Relaxed structures from a DFT study of gaseous GeMe3(NEtMe); name: (ethylmethylamino)trimethylgermane

They can include metastable forms and fragments. An ion may have rearranged or come apart. Learned potentials proposed many of the starting structures.

The neutral form of GeMe3(NEtMe) (6 C, 1 Ge, 17 H and 1 N atoms, singlet), relaxed in ωB97X-D3(BJ):
25
pbc="F F F"
Ge -0.49 -0.796 -0.331
C 0.937 -1.764 -1.236
H 0.675 -2.831 -1.304
H 1.889 -1.681 -0.692
H 1.081 -1.38 -2.257
C -0.682 -1.427 1.512
H 0.27 -1.359 2.059
H -1.016 -2.477 1.524
H -1.431 -0.826 2.049
C -2.187 -1.04 -1.257
H -2.999 -0.496 -0.751
H -2.458 -2.107 -1.282
H -2.114 -0.671 -2.291
C 2.04 1.235 0.965
C 1.313 1.416 -0.373
N -0.083 1.008 -0.393
C -0.97 1.887 0.344
H 3.075 1.608 0.904
H 1.535 1.78 1.777
H 2.082 0.171 1.251
H 1.853 0.856 -1.154
H 1.366 2.48 -0.673
H -2.018 1.585 0.19
H -0.792 1.904 1.439
H -0.875 2.926 -0.021

The cation of GeMe3(NEtMe) (6 C, 1 Ge, 17 H and 1 N atoms, charge +1, doublet), relaxed in ωB97X-D3(BJ):
25
pbc="F F F"
Ge 0.515 1.029 -0.022
C -0.926 1.997 0.819
H -1.315 1.476 1.705
H -0.532 2.97 1.148
H -1.748 2.19 0.115
C 1.095 1.751 -1.717
H 1.524 2.749 -1.538
H 1.871 1.129 -2.185
H 0.249 1.863 -2.41
C 1.936 0.458 1.157
H 2.642 -0.209 0.643
H 1.537 -0.05 2.046
H 2.491 1.349 1.489
C -1.407 -1.761 1.342
C -1.573 -1.152 -0.061
N -0.289 -0.702 -0.554
C 0.447 -1.609 -1.394
H -0.727 -2.625 1.323
H -2.39 -2.103 1.696
H -1.02 -1.021 2.058
H -1.991 -1.895 -0.758
H -2.248 -0.284 -0.014
H -0.028 -1.625 -2.394
H 0.394 -2.634 -0.99
H 1.493 -1.293 -1.502
